Relaxed surfaces of Pt2CuSn4 (R-3m)

Miller indices refer to the conventional cell with roughly a = 4.4 Å, c = 27.1 Å. A slab's termination, or an adsorbate's site, needn't be the most stable one. Unless it was free, the lattice is the bulk crystal's, which may come from another functional.

A (0001) slab (1 Cu, 2 Pt and 4 Sn atoms), relaxed in RPBE:
7
Lattice="4.4377 0 0 -2.2188 3.8431 0 0 0 21.4821" pbc="T T F"
Sn 0 0 7.158
Pt 0 2.562 8.126
Sn 2.219 1.281 9.435
Cu 0 2.562 10.741
Sn 0 0 12.047
Pt 0 2.562 13.356
Sn 2.219 1.281 14.325

A (0001) slab with H added as an adsorbate (3 Cu, 1 H, 6 Pt and 12 Sn atoms), relaxed in RPBE with the first 12 atoms held:
22
Lattice="0 7.6863 0 -6.6565 3.8431 0 0 0 21.4821" pbc="T T F"
Sn 0 0 5.908
Sn -2.219 3.843 5.908
Sn -4.438 7.686 5.908
Pt -4.438 2.562 6.876
Pt 0 2.562 6.876
Pt -2.219 6.405 6.876
Sn -2.219 1.281 8.185
Sn -4.438 5.124 8.185
Sn 0 5.124 8.185
Cu -4.438 2.562 9.491
Cu 0 2.562 9.491
Cu -2.219 6.405 9.491
Sn 0 0.049 10.79
Sn -2.176 3.819 10.79
Sn -4.48 7.662 10.79
Pt -4.438 2.562 12.052
Pt -2.219 6.405 12.052
Pt 0 2.562 12.223
Sn -4.345 5.071 13.089
Sn 0 5.231 13.089
Sn -2.312 8.914 13.089
H 0 2.562 13.828

A (0001) slab with H added as an adsorbate (3 Cu, 1 H, 6 Pt and 12 Sn atoms), relaxed in RPBE with the first 12 atoms held:
22
Lattice="0 7.6863 0 -6.6565 3.8431 0 0 0 21.4821" pbc="T T F"
Sn 0 0 5.908
Sn -2.219 3.843 5.908
Sn -4.438 7.686 5.908
Pt -4.438 2.562 6.876
Pt 0 2.562 6.876
Pt -2.219 6.405 6.876
Sn -2.219 1.281 8.185
Sn -4.438 5.124 8.185
Sn 0 5.124 8.185
Cu -4.438 2.562 9.491
Cu 0 2.562 9.491
Cu -2.219 6.405 9.491
Sn -6.641 3.852 10.844
Sn -2.234 3.852 10.844
Sn -4.438 7.668 10.844
Pt -4.438 2.582 12.086
Pt -6.64 6.395 12.086
Pt -2.236 6.395 12.086
Sn -2.219 1.281 13.022
Sn 0 5.124 13.022
Sn -4.438 5.124 13.183
H -4.438 5.124 14.95

A (0001) slab with O added as an adsorbate (3 Cu, 1 O, 6 Pt and 12 Sn atoms), relaxed in RPBE with the first 12 atoms held:
22
Lattice="0 7.6863 0 -6.6565 3.8431 0 0 0 21.4821" pbc="T T F"
Sn 0 0 5.908
Sn -2.219 3.843 5.908
Sn -4.438 7.686 5.908
Pt -4.438 2.562 6.876
Pt 0 2.562 6.876
Pt -2.219 6.405 6.876
Sn -2.219 1.281 8.185
Sn -4.438 5.124 8.185
Sn 0 5.124 8.185
Cu -4.438 2.562 9.491
Cu 0 2.562 9.491
Cu -2.219 6.405 9.491
Sn -0.033 0.028 10.83
Sn -2.173 3.817 10.757
Sn -4.479 7.701 10.83
Pt -0.105 2.623 12.087
Pt -2.248 6.434 12.071
Pt -4.477 10.259 12.071
Sn -0.041 5.217 13.114
Sn -2.319 8.956 13.114
Sn -4.247 5.014 13.223
O -5.857 5.943 13.957

A (0001) slab with O added as an adsorbate (3 Cu, 1 O, 6 Pt and 12 Sn atoms), relaxed in RPBE with the first 12 atoms held:
22
Lattice="0 7.6863 0 -6.6565 3.8431 0 0 0 21.4821" pbc="T T F"
Sn 0 0 5.908
Sn -2.219 3.843 5.908
Sn -4.438 7.686 5.908
Pt -4.438 2.562 6.876
Pt 0 2.562 6.876
Pt -2.219 6.405 6.876
Sn -2.219 1.281 8.185
Sn -4.438 5.124 8.185
Sn 0 5.124 8.185
Cu -4.438 2.562 9.491
Cu 0 2.562 9.491
Cu -2.219 6.405 9.491
Sn -2.219 3.811 10.766
Sn -6.648 3.858 10.846
Sn -4.446 7.701 10.846
Pt -2.219 6.475 11.99
Pt -4.439 2.589 12.112
Pt -6.655 6.433 12.112
Sn -2.219 1.37 13.122
Sn -4.281 5.037 13.327
Sn -0.157 5.037 13.327
O -2.219 5.479 13.982

A (0001) slab with O added as an adsorbate (3 Cu, 1 O, 6 Pt and 12 Sn atoms), relaxed in RPBE with the first 12 atoms held:
22
Lattice="0 7.6863 0 -6.6565 3.8431 0 0 0 21.4821" pbc="T T F"
Sn 0 0 5.908
Sn -2.219 3.843 5.908
Sn -4.438 7.686 5.908
Pt -4.438 2.562 6.876
Pt 0 2.562 6.876
Pt -2.219 6.405 6.876
Sn -2.219 1.281 8.185
Sn -4.438 5.124 8.185
Sn 0 5.124 8.185
Cu -4.438 2.562 9.491
Cu 0 2.562 9.491
Cu -2.219 6.405 9.491
Sn -2.282 3.88 10.905
Sn 0 7.613 10.905
Sn -4.374 7.723 10.905
Pt 0 2.562 11.892
Pt -4.438 2.562 12.199
Pt -2.219 6.405 12.199
Sn -2.098 1.351 13.346
Sn 0 4.985 13.346
Sn -4.559 5.194 13.346
O 0 2.562 14.043

A (10-11) slab (3 Cu, 6 Pt and 12 Sn atoms), relaxed in RPBE:
21
Lattice="4.4377 0 0 -2.2188 9.2066 0 0 0 24.7906" pbc="T T F"
Sn 2.22 1.125 7.475
Sn 0.002 5.317 7.658
Pt 0.001 2.548 8.37
Cu 2.22 9.143 8.819
Pt 2.22 6.49 8.957
Sn 2.22 3.757 9.367
Sn 0.001 7.956 9.917
Sn 0 1.657 11.014
Sn 2.218 5.978 11.62
Pt 2.219 3.138 12.089
Cu 2.219 0.535 12.395
Pt 0 7.138 12.702
Sn 0.001 4.299 13.171
Sn 2.219 8.62 13.776
Sn 2.218 2.32 14.873
Sn -0.001 6.519 15.424
Pt -0.002 3.786 15.834
Cu -0.001 1.133 15.971
Pt 2.218 7.728 16.42
Sn 2.217 4.96 17.132
Sn -0.002 9.151 17.316

A (10-11) slab with H added as an adsorbate (6 Cu, 1 H, 12 Pt and 24 Sn atoms), relaxed in RPBE with the first 22 atoms held:
43
Lattice="8.8753 0 0 -2.2188 9.2066 0 0 0 24.7906" pbc="T T F"
Sn 2.22 1.125 6.225
Sn 6.658 1.125 6.225
Sn 0.002 5.317 6.408
Sn 4.439 5.317 6.408
Pt 0.001 2.548 7.12
Pt 4.439 2.548 7.12
Cu 2.22 9.143 7.569
Cu 6.657 9.143 7.569
Pt 2.22 6.49 7.707
Pt 6.658 6.49 7.707
Sn 2.22 3.757 8.117
Sn 6.657 3.757 8.117
Sn 0.001 7.956 8.667
Sn 4.439 7.956 8.667
Sn 0 1.657 9.764
Sn 4.438 1.657 9.764
Sn 2.218 5.978 10.37
Sn 6.656 5.978 10.37
Pt 2.219 3.138 10.839
Pt 6.657 3.138 10.839
Cu 2.219 0.535 11.145
Cu 6.656 0.535 11.145
Pt 0.001 7.153 11.447
Pt 4.431 7.148 11.465
Sn 0.001 4.299 11.929
Sn 4.436 4.283 11.999
Sn 6.648 8.629 12.541
Sn 2.221 8.668 12.562
Sn 2.184 2.3 13.61
Sn 6.679 2.306 13.604
Sn -0.001 6.523 14.143
Sn 4.422 6.471 14.168
Pt -0.007 3.789 14.607
Pt 4.43 3.753 14.748
Cu -0.01 1.123 14.762
Cu 4.439 1.125 14.865
Pt 2.213 7.707 15.182
Pt 6.645 7.692 15.171
H 4.424 2.566 15.943
Sn 2.163 4.963 15.936
Sn 6.697 4.962 15.925
Sn -0.028 9.1 16.096
Sn 4.446 9.097 16.088

A (10-11) slab with H added as an adsorbate (6 Cu, 1 H, 12 Pt and 24 Sn atoms), relaxed in RPBE with the first 22 atoms held:
43
Lattice="8.8753 0 0 -2.2188 9.2066 0 0 0 24.7906" pbc="T T F"
Sn 2.22 1.125 6.225
Sn 6.658 1.125 6.225
Sn 0.002 5.317 6.408
Sn 4.439 5.317 6.408
Pt 0.001 2.548 7.12
Pt 4.439 2.548 7.12
Cu 2.22 9.143 7.569
Cu 6.657 9.143 7.569
Pt 2.22 6.49 7.707
Pt 6.658 6.49 7.707
Sn 2.22 3.757 8.117
Sn 6.657 3.757 8.117
Sn 0.001 7.956 8.667
Sn 4.439 7.956 8.667
Sn 0 1.657 9.764
Sn 4.438 1.657 9.764
Sn 2.218 5.978 10.37
Sn 6.656 5.978 10.37
Pt 2.219 3.138 10.839
Pt 6.657 3.138 10.839
Cu 2.219 0.535 11.145
Cu 6.656 0.535 11.145
Pt 0.001 7.136 11.471
Pt 4.433 7.136 11.475
Sn -0.003 4.319 11.926
Sn 4.439 4.319 11.925
Sn 6.656 8.634 12.524
Sn 2.216 8.634 12.555
Sn 2.21 2.288 13.56
Sn 6.651 2.347 13.612
Sn 0.043 6.563 14.216
Sn 4.379 6.555 14.214
Pt -0.004 3.829 14.596
Pt 4.423 3.815 14.597
Cu -0.005 1.175 14.701
Cu 4.426 1.159 14.705
Pt 6.645 7.758 15.172
Pt 2.213 7.808 15.339
Sn 6.645 4.993 15.853
Sn 2.21 4.64 16.007
Sn 2.173 0.062 16.084
Sn 6.684 0.061 16.074
H 2.19 6.807 16.659

A (10-11) slab with O added as an adsorbate (6 Cu, 1 O, 12 Pt and 24 Sn atoms), relaxed in RPBE with the first 22 atoms held:
43
Lattice="8.8753 0 0 -2.2188 9.2066 0 0 0 24.7906" pbc="T T F"
Sn 2.22 1.125 6.225
Sn 6.658 1.125 6.225
Sn 0.002 5.317 6.408
Sn 4.439 5.317 6.408
Pt 0.001 2.548 7.12
Pt 4.439 2.548 7.12
Cu 2.22 9.143 7.569
Cu 6.657 9.143 7.569
Pt 2.22 6.49 7.707
Pt 6.658 6.49 7.707
Sn 2.22 3.757 8.117
Sn 6.657 3.757 8.117
Sn 0.001 7.956 8.667
Sn 4.439 7.956 8.667
Sn 0 1.657 9.764
Sn 4.438 1.657 9.764
Sn 2.218 5.978 10.37
Sn 6.656 5.978 10.37
Pt 2.219 3.138 10.839
Pt 6.657 3.138 10.839
Cu 2.219 0.535 11.145
Cu 6.656 0.535 11.145
Pt 4.44 7.143 11.473
Pt -0.007 7.164 11.461
Sn 0.007 4.319 11.918
Sn 4.448 4.306 11.922
Sn 2.223 8.641 12.547
Sn 6.628 8.634 12.583
Sn 6.718 2.333 13.603
Sn 2.265 2.419 13.717
Sn 4.426 6.496 14.167
Sn 0.006 6.563 14.158
Pt 4.502 3.769 14.609
Pt -0.01 3.851 14.575
Cu 4.59 1.122 14.765
Cu -0.129 1.142 14.893
Pt 2.245 7.728 15.206
Pt 6.623 7.638 15.259
O 1.776 1.266 15.486
Sn 2.23 4.947 15.893
Sn 6.669 4.907 15.935
Sn 4.443 9.078 16.164
Sn 0.004 8.705 16.512

A (10-11) slab with O added as an adsorbate (6 Cu, 1 O, 12 Pt and 24 Sn atoms), relaxed in RPBE with the first 22 atoms held:
43
Lattice="8.8753 0 0 -2.2188 9.2066 0 0 0 24.7906" pbc="T T F"
Sn 2.22 1.125 6.225
Sn 6.658 1.125 6.225
Sn 0.002 5.317 6.408
Sn 4.439 5.317 6.408
Pt 0.001 2.548 7.12
Pt 4.439 2.548 7.12
Cu 2.22 9.143 7.569
Cu 6.657 9.143 7.569
Pt 2.22 6.49 7.707
Pt 6.658 6.49 7.707
Sn 2.22 3.757 8.117
Sn 6.657 3.757 8.117
Sn 0.001 7.956 8.667
Sn 4.439 7.956 8.667
Sn 0 1.657 9.764
Sn 4.438 1.657 9.764
Sn 2.218 5.978 10.37
Sn 6.656 5.978 10.37
Pt 2.219 3.138 10.839
Pt 6.657 3.138 10.839
Cu 2.219 0.535 11.145
Cu 6.656 0.535 11.145
Pt 0 7.165 11.417
Pt 4.44 7.109 11.504
Sn 4.429 4.327 11.88
Sn 0.012 4.288 11.959
Sn 2.263 8.579 12.548
Sn 6.622 8.604 12.551
Sn 2.2 2.256 13.589
Sn 6.678 2.389 13.582
Sn 0.007 6.624 14.082
Sn 4.446 6.417 14.313
Pt 4.411 3.692 14.442
Cu 4.511 1.096 14.662
Cu -0.059 1.166 14.697
Pt 0.026 3.832 14.654
Pt 6.669 7.766 15.248
Pt 2.224 7.74 15.26
Sn 4.442 9.182 16.06
Sn 1.719 5.21 16.399
Sn 7.175 5.209 16.384
Sn 0.003 8.131 16.924
O 0 6.044 17.491

A (10-11) slab (6 Cu, 12 Pt and 24 Sn atoms), relaxed in RPBE with the first 22 atoms held:
42
Lattice="8.8753 0 0 -2.2188 9.2066 0 0 0 24.7906" pbc="T T F"
Sn 2.22 1.125 6.225
Sn 6.658 1.125 6.225
Sn 0.002 5.317 6.408
Sn 4.439 5.317 6.408
Pt 0.001 2.548 7.12
Pt 4.439 2.548 7.12
Cu 2.22 9.143 7.569
Cu 6.657 9.143 7.569
Pt 2.22 6.49 7.707
Pt 6.658 6.49 7.707
Sn 2.22 3.757 8.117
Sn 6.657 3.757 8.117
Sn 0.001 7.956 8.667
Sn 4.439 7.956 8.667
Sn 0 1.657 9.764
Sn 4.438 1.657 9.764
Sn 2.218 5.978 10.37
Sn 6.656 5.978 10.37
Pt 2.219 3.138 10.839
Pt 6.657 3.138 10.839
Cu 2.219 0.535 11.145
Cu 6.656 0.535 11.145
Pt -0.002 7.143 11.456
Pt 4.436 7.143 11.456
Sn 0 4.314 11.927
Sn 4.437 4.314 11.927
Sn 2.218 8.657 12.524
Sn 6.655 8.657 12.523
Sn 2.215 2.369 13.647
Sn 6.653 2.369 13.648
Sn -0.007 6.561 14.183
Sn 4.431 6.561 14.183
Pt -0.007 3.833 14.602
Pt 4.432 3.831 14.602
Cu -0.003 1.176 14.722
Cu 4.436 1.176 14.721
Pt 2.212 7.772 15.174
Pt 6.648 7.772 15.173
Sn 2.212 5.003 15.9
Sn 6.649 5.004 15.901
Sn 2.211 0.002 16.067
Sn 6.649 0.005 16.068
